Relaxed point defects in Gd4Cr4SiO20 (I41/amd)

Each is one defect in a periodic cell, named by the atoms that it adds and removes. Nearby atoms may have rearranged, and its site needn't be the most stable one. Unless it was free, the lattice is the bulk crystal's, which may come from another functional.

One interstitial Cu atom (Cr8CuGd8O40Si2, net moment 1 μB), relaxed in r2SCAN with the lattice free:
59
Lattice="-7.1512 0.065 0.0081 0.065 -7.151 -0.008 10.6115 10.6465 15.5938" pbc="T T T"
O -2.295 0.046 0.632
O -4.829 0.068 0.585
O -4.79 -3.507 1.033
O -2.24 -3.512 1.041
Gd 0.065 -3.508 1.46
Cr -3.581 0.056 1.6
O 0.039 -1.249 2.149
O -0.063 1.417 2.26
O -3.612 -1.233 2.659
O -3.583 1.343 2.656
Gd -3.511 -3.517 3
Cr -0.019 0.044 3.114
O 1.359 -3.498 3.639
O -1.23 -3.376 3.68
O -1.311 -0.057 4.162
O 1.271 0.038 4.163
Cr 0.076 -3.509 4.702
Gd -3.603 0.026 4.791
O -3.523 2.319 5.12
O -3.548 -2.258 5.166
O -0.066 2.243 5.536
O 0.194 -2.279 5.829
Cr 3.6 3.518 6.195
Gd -0.05 0.066 6.3
O -2.336 0.036 6.753
O 2.264 -0.046 6.761
O 2.286 3.427 7.219
O 4.855 3.573 7.214
Si 3.548 -0.042 7.789
Cu 0.793 4.418 7.798
O -0.133 -1.239 8.367
O 0.012 1.33 8.372
O 3.562 1.225 8.834
O 3.479 5.825 8.825
Gd 3.592 3.51 9.286
Cr -0.043 0.075 9.391
O 1.247 3.754 9.758
O 5.768 3.491 10.049
O 1.203 7.165 10.427
O 5.845 0.039 10.465
Gd 3.486 7.109 10.803
Cr 7.167 3.571 10.876
O 3.467 2.249 11.424
O 3.566 4.831 11.423
O 7.3 2.266 11.9
O 7.177 4.855 11.938
Cr 3.569 3.542 12.472
Gd 7.095 7.136 12.586
O 2.227 7.098 12.935
O 4.804 7.13 12.938
O 4.942 3.496 13.326
O 2.277 3.601 13.437
Cr 3.516 7.131 13.994
Gd 7.168 3.56 14.118
O 7.1 8.406 14.546
O 7.105 5.857 14.554
O 3.529 5.883 15.009
O 3.505 8.417 14.962
Si 7.099 7.134 15.59
